Relaxed structures from a DFT study of interstitial N at the coincidence interface of tetragonal WSi2(110) with N-terminated TiN(111)

They can include metastable forms and reference structures, such as a clean host or a free molecule. Learned potentials proposed many of the starting structures, and made any amorphous part.

A periodic cell (N37Si52Ti27W26), relaxed in r2SCAN with the first 30 atoms held:
142
Lattice="9.0291 0 0 4.4596 7.8509 0 0.211 0.8546 23.8092" pbc="T T T"
Ti 1.488 0.871 19.346
Ti 7.527 0.857 19.289
Ti 6.018 3.502 19.304
Ti 9.008 3.496 19.255
Ti 4.458 6.132 19.273
Ti 7.488 6.1 19.286
Ti 10.525 6.139 19.298
Ti 4.536 0.872 19.383
Ti 3.003 3.52 19.427
N 1.38 2.684 20.333
N 7.472 7.735 20.333
N 4.603 2.68 20.39
N 3.004 5.223 20.354
N 8.992 5.24 20.44
N 4.514 7.879 20.362
N 10.48 7.886 20.368
N 7.53 2.649 20.507
N 6.009 5.255 20.503
W 7.517 4.397 21.996
Si 5.136 3.008 22.128
Si 9.947 2.996 22.067
Si 9.708 5.662 22.109
Si 7.502 7.181 22.072
Si 7.518 1.8 22.158
Si 5.261 5.669 22.156
W 2.986 4.462 22.406
W 5.163 8.274 22.364
W 9.798 8.267 22.392
Si 12.005 7.001 22.517
Si 2.984 1.752 22.559
Si 8.389 4.162 0.606
Si 6.182 0.265 0.748
W 8.427 1.566 0.731
Si 1.639 2.891 0.745
Si 6.192 2.883 0.666
W 6.151 5.476 0.729
Si 8.411 6.772 0.74
Si 1.656 0.243 0.815
W 3.937 1.57 0.801
Si 3.911 4.169 0.752
W 10.65 5.481 0.809
Si 3.897 6.803 0.788
Si 2.82 0.917 3.024
Si 7.332 0.921 2.991
Si 5.053 2.217 3.027
Si 9.549 2.215 3.002
W 2.786 3.518 3.029
W 7.299 3.526 3.001
Si 5.048 4.836 2.988
Si 9.546 4.83 3.015
Si 7.273 6.126 2.993
Si 11.775 6.128 3.016
W 5.013 7.447 3.031
W 9.527 7.454 3.027
Si 6.193 0.249 5.276
Si 1.68 0.254 5.281
W 3.936 1.567 5.293
W 8.444 1.57 5.276
Si 1.674 2.872 5.291
Si 6.193 2.875 5.268
Si 3.9 4.17 5.286
Si 8.42 4.167 5.277
W 6.166 5.479 5.271
W 10.677 5.48 5.288
Si 3.898 6.798 5.284
Si 8.425 6.804 5.267
Si 5.039 4.836 7.518
Si 7.294 6.174 7.48
W 9.54 7.439 7.546
W 5.009 7.479 7.499
Si 2.818 0.915 7.59
Si 7.33 0.904 7.551
Si 5.053 2.211 7.566
Si 9.583 2.215 7.571
W 2.79 3.52 7.59
W 7.317 3.507 7.558
Si 9.575 4.832 7.563
Si 11.791 6.128 7.578
W 6.136 5.554 9.601
Si 8.35 4.265 9.749
W 3.986 1.528 9.836
W 8.498 1.462 9.783
Si 3.965 4.194 9.827
Si 3.939 6.799 9.788
Si 8.384 6.821 9.81
Si 6.143 8.046 9.838
Si 10.684 8.049 9.814
Si 6.244 2.764 9.878
W 10.626 5.48 9.892
Si 1.726 2.75 9.977
N 6.875 3.993 11.073
Si 5.474 4.852 11.812
W 9.196 3.49 12.016
W 3.038 3.613 12.108
Si 8.205 1.119 12.153
Si 4.343 0.881 12.265
Si 10.431 6.109 12.265
N 10.258 7.778 12.976
N 4.473 2.442 13.236
N 7.655 2.482 13.225
N 9.102 5.27 13.196
N 11.843 5.387 13.212
N 1.518 2.604 13.26
N 4.387 7.933 13.313
N 7.565 7.936 13.292
N 5.984 5.267 13.377
Ti 6.024 7.071 14.249
Ti 7.555 4.317 14.273
Ti 2.918 1.801 14.44
Ti 6.025 1.799 14.444
Ti 4.436 4.338 14.377
Ti 10.528 4.347 14.493
Ti 12.054 6.947 14.462
Ti 8.927 6.953 14.494
Ti 9.099 1.761 14.575
N 4.528 0.88 15.642
N 7.509 0.875 15.628
N 6.009 3.491 15.58
N 4.465 6.127 15.593
N 7.466 6.107 15.587
N 1.538 0.842 15.659
N 3.024 3.512 15.671
N 8.985 3.531 15.651
N 10.501 6.131 15.665
Ti 7.51 2.625 16.846
Ti 6.009 5.246 16.772
Ti 8.981 5.244 16.825
Ti 1.524 2.629 16.87
Ti 4.498 2.614 16.868
Ti 2.958 5.244 16.875
Ti 4.455 7.877 16.867
Ti 7.477 7.88 16.853
Ti 10.516 7.863 16.875
N 5.986 6.969 18.039
N 3.019 1.759 18.108
N 6.019 1.766 18.071
N 9.025 1.76 18.067
N 4.504 4.37 18.058
N 7.48 4.378 18.053
N 10.512 4.376 18.072
N 8.984 6.983 18.057
N 12.002 6.985 18.099

A periodic cell (N37Si52Ti27W26), relaxed in r2SCAN with the first 30 atoms held:
142
Lattice="9.0291 0 0 4.4596 7.8509 0 0.211 0.8546 23.8092" pbc="T T T"
Ti 1.488 0.871 19.346
Ti 7.527 0.857 19.289
Ti 6.018 3.502 19.304
Ti 9.008 3.496 19.255
Ti 4.458 6.132 19.273
Ti 7.488 6.1 19.286
Ti 10.525 6.139 19.298
Ti 4.536 0.872 19.383
Ti 3.003 3.52 19.427
N 1.38 2.684 20.333
N 7.472 7.735 20.333
N 4.603 2.68 20.39
N 3.004 5.223 20.354
N 8.992 5.24 20.44
N 4.514 7.879 20.362
N 10.48 7.886 20.368
N 7.53 2.649 20.507
N 6.009 5.255 20.503
W 7.517 4.397 21.996
Si 5.136 3.008 22.128
Si 9.947 2.996 22.067
Si 9.708 5.662 22.109
Si 7.502 7.181 22.072
Si 7.518 1.8 22.158
Si 5.261 5.669 22.156
W 2.986 4.462 22.406
W 5.163 8.274 22.364
W 9.798 8.267 22.392
Si 12.005 7.001 22.517
Si 2.984 1.752 22.559
Si 8.387 4.147 0.604
W 8.425 1.552 0.732
Si 1.637 2.877 0.744
Si 6.19 2.867 0.667
W 6.149 5.46 0.729
Si 8.408 6.757 0.738
Si 1.654 0.228 0.816
Si 6.18 0.251 0.75
W 3.934 1.555 0.803
Si 3.909 4.154 0.754
W 10.649 5.466 0.808
Si 3.896 6.788 0.788
Si 2.813 0.888 3.029
Si 7.328 0.892 2.993
Si 5.047 2.188 3.027
Si 9.546 2.187 3.004
W 2.78 3.49 3.027
W 7.294 3.497 3.005
Si 5.044 4.809 2.987
Si 9.543 4.803 3.012
Si 7.269 6.1 2.993
Si 11.773 6.101 3.021
W 5.009 7.419 3.03
W 9.522 7.427 3.026
Si 1.671 0.212 5.296
Si 6.188 0.209 5.277
W 3.925 1.524 5.293
W 8.445 1.515 5.276
Si 1.665 2.831 5.293
Si 6.185 2.834 5.264
Si 3.893 4.128 5.28
Si 8.418 4.129 5.274
W 10.672 5.444 5.283
W 6.153 5.451 5.266
Si 3.896 6.761 5.296
Si 8.419 6.763 5.267
W 7.326 3.441 7.499
Si 5.033 4.769 7.5
Si 7.305 6.095 7.48
W 9.534 7.393 7.543
Si 2.808 0.856 7.595
Si 7.321 0.86 7.551
Si 5.048 2.153 7.575
Si 9.576 2.16 7.586
W 2.778 3.469 7.576
Si 9.564 4.776 7.582
Si 11.789 6.068 7.565
W 5.006 7.409 7.562
W 6.186 5.373 9.565
W 3.934 1.483 9.849
W 8.397 1.587 9.79
Si 6.182 2.829 9.802
Si 3.962 4.12 9.804
Si 8.342 4.203 9.771
Si 8.384 6.735 9.796
Si 3.825 6.819 9.843
Si 10.628 8.072 9.81
W 10.648 5.469 9.881
Si 1.705 2.751 9.963
Si 6.097 7.963 9.996
N 5.175 6.706 11.04
Si 5.29 5.104 11.799
W 9.335 3.509 11.996
W 3.048 3.66 12.114
Si 8.146 1.199 12.168
Si 4.346 0.904 12.273
Si 10.439 6.123 12.25
N 10.266 7.801 12.971
N 4.487 2.473 13.227
N 7.642 2.581 13.197
N 9.123 5.266 13.176
N 11.845 5.424 13.237
N 1.55 2.624 13.292
N 6.008 5.265 13.336
N 7.573 7.956 13.299
N 13.375 8.012 13.335
Ti 7.539 4.354 14.236
Ti 6.024 7.092 14.27
Ti 6.027 1.831 14.448
Ti 4.443 4.361 14.375
Ti 2.945 1.807 14.452
Ti 9.127 1.811 14.546
Ti 10.551 4.375 14.523
Ti 8.934 6.977 14.49
Ti 12.06 6.991 14.455
N 4.533 0.895 15.642
N 7.509 0.907 15.632
N 6.017 3.518 15.578
N 8.992 3.555 15.648
N 7.47 6.125 15.578
N 4.473 6.151 15.585
N 1.539 0.863 15.664
N 3.039 3.528 15.675
N 10.503 6.156 15.669
Ti 7.516 2.644 16.845
Ti 6.014 5.262 16.766
Ti 8.975 5.261 16.824
Ti 1.538 2.642 16.878
Ti 4.503 2.634 16.866
Ti 2.965 5.264 16.872
Ti 4.452 7.9 16.863
Ti 7.481 7.89 16.852
Ti 10.511 7.873 16.883
N 5.986 6.98 18.035
N 3.022 1.767 18.108
N 6.024 1.774 18.069
N 9.028 1.772 18.065
N 4.509 4.379 18.06
N 7.48 4.388 18.053
N 10.513 4.387 18.069
N 8.984 6.992 18.059
N 12.006 6.995 18.099

A periodic cell (N37Si52Ti27W26), relaxed in r2SCAN with the first 30 atoms held:
142
Lattice="9.0291 0 0 4.4596 7.8509 0 0.211 0.8546 23.8092" pbc="T T T"
Ti 1.488 0.871 19.346
Ti 7.527 0.857 19.289
Ti 6.018 3.502 19.304
Ti 9.008 3.496 19.255
Ti 4.458 6.132 19.273
Ti 7.488 6.1 19.286
Ti 10.525 6.139 19.298
Ti 4.536 0.872 19.383
Ti 3.003 3.52 19.427
N 1.38 2.684 20.333
N 7.472 7.735 20.333
N 4.603 2.68 20.39
N 3.004 5.223 20.354
N 8.992 5.24 20.44
N 4.514 7.879 20.362
N 10.48 7.886 20.368
N 7.53 2.649 20.507
N 6.009 5.255 20.503
W 7.517 4.397 21.996
Si 5.136 3.008 22.128
Si 9.947 2.996 22.067
Si 9.708 5.662 22.109
Si 7.502 7.181 22.072
Si 7.518 1.8 22.158
Si 5.261 5.669 22.156
W 2.986 4.462 22.406
W 5.163 8.274 22.364
W 9.798 8.267 22.392
Si 12.005 7.001 22.517
Si 2.984 1.752 22.559
Si 8.371 4.188 0.6
Si 6.165 0.293 0.741
W 8.406 1.595 0.718
Si 6.173 2.912 0.657
Si 10.646 2.917 0.735
Si 3.894 4.196 0.746
W 6.133 5.505 0.722
Si 8.392 6.797 0.734
Si 1.634 0.272 0.808
W 3.918 1.598 0.795
W 10.632 5.506 0.803
Si 3.876 6.831 0.782
Si 2.781 0.965 3.006
Si 7.295 0.97 2.981
Si 5.022 2.269 3.008
Si 9.512 2.264 2.987
W 2.75 3.566 3.016
W 7.265 3.575 2.986
Si 5.014 4.887 2.976
Si 9.509 4.88 3.002
Si 7.238 6.178 2.986
Si 11.738 6.179 3.008
W 4.975 7.496 3.014
W 9.491 7.505 3.012
Si 1.625 0.325 5.261
Si 6.141 0.322 5.26
W 3.888 1.631 5.26
W 8.392 1.637 5.257
Si 1.614 2.948 5.264
Si 6.143 2.951 5.254
Si 3.849 4.246 5.258
Si 8.371 4.246 5.266
W 6.114 5.557 5.25
W 10.618 5.565 5.265
Si 3.843 6.868 5.27
Si 8.373 6.873 5.254
Si 2.744 1.017 7.516
Si 7.25 1.005 7.524
Si 4.98 2.319 7.506
Si 9.504 2.317 7.549
W 2.699 3.645 7.486
W 7.253 3.606 7.532
Si 4.971 4.934 7.503
Si 7.24 6.258 7.466
W 9.476 7.53 7.539
W 4.944 7.564 7.501
Si 9.497 4.922 7.602
Si 11.724 6.218 7.564
W 3.824 1.79 9.637
W 6.096 5.629 9.618
Si 6.091 2.988 9.741
W 8.358 1.601 9.786
Si 3.872 4.29 9.782
Si 3.868 6.895 9.794
Si 8.356 6.867 9.847
Si 6.071 8.199 9.758
Si 1.631 2.879 9.89
Si 8.27 4.334 9.868
W 10.646 5.503 9.864
Si 10.612 8.124 9.852
N 9.092 8.188 10.909
Si 5.338 4.935 11.75
W 9.35 3.509 11.991
W 3.02 3.591 12.086
Si 8.228 1.162 12.15
Si 10.51 6.036 12.285
Si 4.486 0.704 12.541
N 4.508 2.341 13.169
N 7.666 2.517 13.206
N 9.149 5.229 13.204
N 11.903 5.339 13.241
N 10.382 7.692 13.174
N 1.57 2.557 13.296
N 5.995 5.194 13.305
N 4.395 7.933 13.292
N 7.599 7.86 13.342
Ti 7.544 4.298 14.242
Ti 6.034 7.029 14.279
Ti 4.458 4.298 14.356
Ti 12.058 6.95 14.446
Ti 2.952 1.763 14.477
Ti 6.091 1.776 14.494
Ti 9.143 1.762 14.544
Ti 10.56 4.306 14.529
Ti 8.97 6.863 14.579
N 7.544 0.856 15.639
N 6.031 3.478 15.582
N 4.492 6.098 15.584
N 7.467 6.06 15.6
N 1.553 0.818 15.664
N 4.552 0.847 15.667
N 3.056 3.482 15.678
N 9.005 3.506 15.655
N 10.533 6.093 15.697
Ti 7.532 2.608 16.845
Ti 6.025 5.215 16.766
Ti 8.988 5.211 16.844
Ti 1.556 2.596 16.88
Ti 4.519 2.598 16.874
Ti 2.984 5.221 16.869
Ti 7.489 7.85 16.869
Ti 10.526 7.845 16.896
Ti 4.466 7.862 16.861
N 5.991 6.956 18.04
N 3.031 1.745 18.111
N 9.037 1.747 18.067
N 6.033 1.755 18.077
N 4.513 4.355 18.064
N 7.486 4.364 18.061
N 10.525 4.36 18.073
N 8.994 6.966 18.067
N 12.015 6.974 18.102

A periodic cell (N37Si52Ti27W26), relaxed in r2SCAN with the first 30 atoms held:
142
Lattice="9.0291 0 0 4.4596 7.8509 0 0.211 0.8546 23.8092" pbc="T T T"
Ti 1.488 0.871 19.346
Ti 7.527 0.857 19.289
Ti 6.018 3.502 19.304
Ti 9.008 3.496 19.255
Ti 4.458 6.132 19.273
Ti 7.488 6.1 19.286
Ti 10.525 6.139 19.298
Ti 4.536 0.872 19.383
Ti 3.003 3.52 19.427
N 1.38 2.684 20.333
N 7.472 7.735 20.333
N 4.603 2.68 20.39
N 3.004 5.223 20.354
N 8.992 5.24 20.44
N 4.514 7.879 20.362
N 10.48 7.886 20.368
N 7.53 2.649 20.507
N 6.009 5.255 20.503
W 7.517 4.397 21.996
Si 5.136 3.008 22.128
Si 9.947 2.996 22.067
Si 9.708 5.662 22.109
Si 7.502 7.181 22.072
Si 7.518 1.8 22.158
Si 5.261 5.669 22.156
W 2.986 4.462 22.406
W 5.163 8.274 22.364
W 9.798 8.267 22.392
Si 12.005 7.001 22.517
Si 2.984 1.752 22.559
Si 8.384 4.171 0.607
Si 6.178 0.275 0.748
W 8.421 1.576 0.728
Si 6.187 2.893 0.667
Si 10.662 2.9 0.744
W 6.146 5.486 0.73
Si 8.406 6.78 0.741
Si 1.65 0.253 0.817
W 3.932 1.579 0.801
Si 3.907 4.178 0.752
W 10.646 5.49 0.809
Si 3.892 6.812 0.789
Si 2.81 0.932 3.026
Si 7.322 0.937 2.992
Si 5.045 2.233 3.026
Si 9.539 2.23 3.004
W 2.778 3.535 3.024
W 7.29 3.541 3.002
Si 9.537 4.848 3.014
Si 5.04 4.854 2.989
Si 7.264 6.145 2.998
Si 11.768 6.147 3.02
W 5.004 7.465 3.031
W 9.518 7.471 3.028
Si 1.664 0.276 5.291
Si 6.184 0.274 5.28
W 3.923 1.591 5.286
W 8.432 1.589 5.279
Si 1.663 2.898 5.278
Si 6.18 2.9 5.271
Si 3.891 4.198 5.277
Si 8.409 4.197 5.271
W 6.15 5.513 5.27
W 10.665 5.504 5.278
Si 3.885 6.825 5.296
Si 8.413 6.828 5.278
Si 9.575 2.259 7.53
W 7.304 3.558 7.534
Si 5.019 4.867 7.522
Si 7.285 6.194 7.496
W 9.521 7.472 7.53
Si 2.809 0.945 7.585
Si 7.304 0.932 7.6
Si 5.052 2.236 7.561
W 2.787 3.546 7.55
Si 9.547 4.858 7.581
Si 11.76 6.162 7.579
W 4.985 7.501 7.55
W 6.099 5.567 9.64
W 8.509 1.747 9.728
W 3.994 1.539 9.842
Si 6.211 2.888 9.789
Si 3.926 4.175 9.809
Si 8.29 4.346 9.83
W 10.601 5.465 9.843
Si 8.363 6.825 9.81
Si 6.134 8.121 9.82
Si 1.759 2.824 9.891
Si 3.869 6.731 9.869
Si 10.602 8.06 9.93
N 12.108 8.002 10.926
Si 5.32 4.962 11.782
W 9.37 3.474 11.929
W 3.028 3.607 12.091
Si 8.326 1.142 12.185
Si 4.33 0.871 12.278
Si 10.418 6.097 12.254
N 10.216 7.752 13.023
N 4.471 2.434 13.242
N 7.651 2.47 13.175
N 9.115 5.213 13.165
N 11.853 5.398 13.206
N 1.537 2.584 13.319
N 5.982 5.216 13.323
N 4.447 7.939 13.337
N 7.554 7.921 13.298
Ti 7.529 4.296 14.256
Ti 6.032 7.051 14.258
Ti 6.026 1.785 14.422
Ti 4.444 4.314 14.387
Ti 2.938 1.772 14.466
Ti 10.545 4.334 14.484
Ti 8.937 6.935 14.492
Ti 12.058 6.947 14.456
Ti 9.119 1.776 14.594
N 4.529 0.857 15.648
N 7.511 0.868 15.626
N 6.015 3.481 15.575
N 8.992 3.53 15.647
N 4.473 6.114 15.586
N 7.463 6.086 15.579
N 1.542 0.831 15.669
N 3.027 3.501 15.677
N 10.505 6.122 15.662
Ti 7.505 2.614 16.842
Ti 6.01 5.231 16.762
Ti 8.981 5.229 16.814
Ti 1.533 2.623 16.882
Ti 4.511 2.611 16.86
Ti 2.959 5.238 16.869
Ti 4.461 7.866 16.867
Ti 7.474 7.86 16.861
Ti 10.515 7.861 16.879
N 7.482 4.372 18.05
N 5.987 6.961 18.04
N 3.023 1.75 18.106
N 6.023 1.76 18.073
N 9.024 1.757 18.066
N 4.504 4.364 18.059
N 10.515 4.374 18.073
N 8.987 6.975 18.056
N 12.003 6.981 18.098

A periodic cell (N37Si52Ti27W26), relaxed in r2SCAN with the first 30 atoms held:
142
Lattice="9.0291 0 0 4.4596 7.8509 0 0.211 0.8546 23.8092" pbc="T T T"
Ti 1.488 0.871 19.346
Ti 7.527 0.857 19.289
Ti 6.018 3.502 19.304
Ti 9.008 3.496 19.255
Ti 4.458 6.132 19.273
Ti 7.488 6.1 19.286
Ti 10.525 6.139 19.298
Ti 4.536 0.872 19.383
Ti 3.003 3.52 19.427
N 1.38 2.684 20.333
N 7.472 7.735 20.333
N 4.603 2.68 20.39
N 3.004 5.223 20.354
N 8.992 5.24 20.44
N 4.514 7.879 20.362
N 10.48 7.886 20.368
N 7.53 2.649 20.507
N 6.009 5.255 20.503
W 7.517 4.397 21.996
Si 5.136 3.008 22.128
Si 9.947 2.996 22.067
Si 9.708 5.662 22.109
Si 7.502 7.181 22.072
Si 7.518 1.8 22.158
Si 5.261 5.669 22.156
W 2.986 4.462 22.406
W 5.163 8.274 22.364
W 9.798 8.267 22.392
Si 12.005 7.001 22.517
Si 2.984 1.752 22.559
Si 8.392 4.154 0.608
Si 6.185 0.258 0.749
W 8.43 1.558 0.729
Si 1.641 2.883 0.745
Si 6.196 2.875 0.668
W 6.154 5.468 0.73
Si 8.413 6.764 0.741
Si 1.659 0.234 0.816
W 3.94 1.563 0.801
Si 3.914 4.162 0.753
W 10.653 5.473 0.809
Si 3.899 6.795 0.788
Si 2.825 0.901 3.024
Si 7.336 0.905 2.993
Si 5.061 2.203 3.027
Si 9.553 2.2 3.005
W 2.791 3.504 3.024
W 7.306 3.509 3.002
Si 5.055 4.821 2.99
Si 9.55 4.815 3.017
Si 7.28 6.112 2.998
Si 11.78 6.114 3.021
W 5.017 7.433 3.028
W 9.532 7.439 3.026
Si 1.691 0.229 5.276
Si 6.204 0.229 5.283
W 3.943 1.546 5.28
W 8.454 1.542 5.279
Si 1.682 2.853 5.28
Si 6.201 2.851 5.277
Si 3.913 4.148 5.283
Si 8.428 4.147 5.288
W 6.175 5.458 5.267
W 10.686 5.46 5.28
Si 3.907 6.774 5.288
Si 8.434 6.779 5.278
Si 9.606 2.191 7.535
Si 5.051 4.794 7.526
Si 7.318 6.122 7.497
W 5.039 7.422 7.509
W 9.55 7.408 7.531
Si 2.827 0.882 7.568
Si 7.335 0.868 7.593
Si 5.068 2.166 7.576
W 2.8 3.502 7.552
W 7.327 3.473 7.561
Si 9.585 4.8 7.594
Si 11.807 6.103 7.571
W 6.165 5.445 9.642
W 8.612 1.484 9.721
W 3.923 1.506 9.788
Si 3.919 4.162 9.805
Si 8.38 4.218 9.787
Si 3.951 6.813 9.793
Si 8.384 6.773 9.816
Si 6.18 8.017 9.82
Si 1.748 2.749 9.935
Si 6.126 2.848 9.919
W 10.663 5.505 9.892
Si 10.618 8.032 9.9
N 6.819 1.47 10.965
Si 5.317 4.967 11.786
W 9.375 3.544 11.985
Si 8.169 1.288 12.137
W 3.045 3.626 12.104
Si 4.314 0.877 12.264
Si 10.437 6.124 12.272
N 10.216 7.765 13.032
N 4.478 2.443 13.229
N 7.667 2.618 13.236
N 9.115 5.253 13.179
N 11.849 5.405 13.231
N 1.536 2.607 13.305
N 5.971 5.255 13.327
N 7.541 7.941 13.294
N 13.326 8.006 13.262
Ti 7.521 4.35 14.259
Ti 6.002 7.087 14.26
Ti 6.011 1.815 14.447
Ti 4.427 4.352 14.376
Ti 12.041 6.989 14.437
Ti 2.934 1.794 14.453
Ti 10.545 4.359 14.526
Ti 8.921 6.969 14.499
Ti 9.106 1.797 14.559
N 4.521 0.885 15.647
N 7.5 0.897 15.626
N 6.005 3.511 15.581
N 4.46 6.146 15.577
N 7.448 6.115 15.581
N 1.526 0.852 15.656
N 3.027 3.517 15.679
N 8.985 3.547 15.652
N 10.492 6.148 15.667
Ti 7.509 2.636 16.846
Ti 6.001 5.253 16.766
Ti 8.965 5.255 16.828
Ti 1.527 2.63 16.877
Ti 4.494 2.627 16.864
Ti 2.954 5.258 16.866
Ti 4.442 7.888 16.86
Ti 7.464 7.878 16.85
Ti 10.507 7.869 16.88
N 5.978 6.975 18.036
N 3.018 1.762 18.108
N 6.017 1.77 18.07
N 9.022 1.764 18.065
N 4.5 4.374 18.061
N 7.475 4.385 18.053
N 10.507 4.382 18.068
N 8.98 6.988 18.058
N 12.001 6.99 18.099

A periodic cell (N37Si52Ti27W26), relaxed in r2SCAN with the first 30 atoms held:
142
Lattice="9.0291 0 0 4.4596 7.8509 0 0.211 0.8546 23.8092" pbc="T T T"
Ti 1.488 0.871 19.346
Ti 7.527 0.857 19.289
Ti 6.018 3.502 19.304
Ti 9.008 3.496 19.255
Ti 4.458 6.132 19.273
Ti 7.488 6.1 19.286
Ti 10.525 6.139 19.298
Ti 4.536 0.872 19.383
Ti 3.003 3.52 19.427
N 1.38 2.684 20.333
N 7.472 7.735 20.333
N 4.603 2.68 20.39
N 3.004 5.223 20.354
N 8.992 5.24 20.44
N 4.514 7.879 20.362
N 10.48 7.886 20.368
N 7.53 2.649 20.507
N 6.009 5.255 20.503
W 7.517 4.397 21.996
Si 5.136 3.008 22.128
Si 9.947 2.996 22.067
Si 9.708 5.662 22.109
Si 7.502 7.181 22.072
Si 7.518 1.8 22.158
Si 5.261 5.669 22.156
W 2.986 4.462 22.406
W 5.163 8.274 22.364
W 9.798 8.267 22.392
Si 12.005 7.001 22.517
Si 2.984 1.752 22.559
Si 8.38 4.152 0.603
Si 6.173 0.255 0.749
W 8.417 1.557 0.732
Si 1.63 2.882 0.741
Si 6.183 2.873 0.666
W 6.142 5.465 0.73
Si 8.402 6.762 0.736
Si 1.646 0.233 0.813
W 3.927 1.561 0.805
Si 3.901 4.159 0.753
W 10.641 5.47 0.808
Si 3.889 6.794 0.787
Si 2.801 0.898 3.022
Si 7.315 0.903 2.989
Si 5.035 2.199 3.025
Si 9.531 2.196 3.001
W 2.767 3.5 3.03
W 7.281 3.506 3.007
Si 5.032 4.818 2.986
Si 9.528 4.813 3.01
Si 7.254 6.108 2.991
Si 11.756 6.109 3.017
W 4.995 7.429 3.029
W 9.508 7.436 3.027
Si 1.653 0.224 5.285
Si 6.167 0.223 5.265
W 3.909 1.539 5.293
W 8.423 1.532 5.283
Si 1.648 2.848 5.283
Si 6.168 2.849 5.271
Si 3.873 4.143 5.279
Si 8.393 4.142 5.276
W 6.135 5.46 5.273
W 10.65 5.458 5.29
Si 3.874 6.77 5.279
Si 8.399 6.776 5.264
Si 7.285 0.872 7.545
W 7.283 3.468 7.548
Si 4.998 4.798 7.519
Si 7.272 6.109 7.478
W 4.983 7.441 7.545
W 9.505 7.401 7.537
Si 2.792 0.886 7.566
Si 5.024 2.173 7.57
Si 9.541 2.192 7.56
W 2.752 3.496 7.575
Si 9.537 4.785 7.588
Si 11.767 6.094 7.572
W 6.121 5.461 9.623
Si 8.48 6.584 9.716
W 3.931 1.498 9.812
W 8.386 1.489 9.8
Si 6.127 2.842 9.805
Si 3.93 4.099 9.813
Si 3.874 6.77 9.836
Si 10.613 8.038 9.82
Si 5.983 8.191 9.773
Si 8.284 4.156 9.858
W 10.646 5.458 9.885
Si 1.688 2.796 9.967
N 7.206 7.321 10.61
Si 5.296 4.914 11.781
W 9.337 3.536 12.017
W 3.041 3.626 12.125
Si 8.181 1.183 12.176
Si 4.383 0.925 12.301
Si 10.463 6.121 12.261
N 10.296 7.797 12.981
N 7.644 2.561 13.2
N 9.136 5.279 13.181
N 11.866 5.418 13.233
N 4.507 2.469 13.251
N 1.556 2.59 13.315
N 5.992 5.256 13.298
N 4.388 7.974 13.301
N 7.612 7.968 13.323
Ti 7.555 4.348 14.235
Ti 6.041 7.084 14.254
Ti 4.452 4.355 14.37
Ti 2.957 1.798 14.471
Ti 6.049 1.822 14.47
Ti 9.142 1.807 14.54
Ti 10.568 4.362 14.513
Ti 8.949 6.974 14.498
Ti 12.071 6.976 14.459
N 7.529 0.897 15.628
N 6.027 3.516 15.578
N 9.001 3.549 15.646
N 4.484 6.143 15.583
N 7.477 6.118 15.572
N 1.547 0.852 15.663
N 4.549 0.891 15.657
N 3.047 3.524 15.682
N 10.514 6.149 15.672
Ti 7.523 2.635 16.847
Ti 6.021 5.258 16.763
Ti 8.982 5.254 16.82
Ti 1.54 2.636 16.88
Ti 4.512 2.63 16.873
Ti 2.973 5.255 16.87
Ti 4.46 7.894 16.862
Ti 7.492 7.88 16.859
Ti 10.521 7.871 16.885
N 5.991 6.976 18.036
N 3.025 1.764 18.109
N 6.028 1.772 18.073
N 9.032 1.767 18.066
N 4.513 4.379 18.061
N 7.486 4.386 18.051
N 10.518 4.383 18.069
N 8.99 6.987 18.06
N 12.011 6.991 18.1
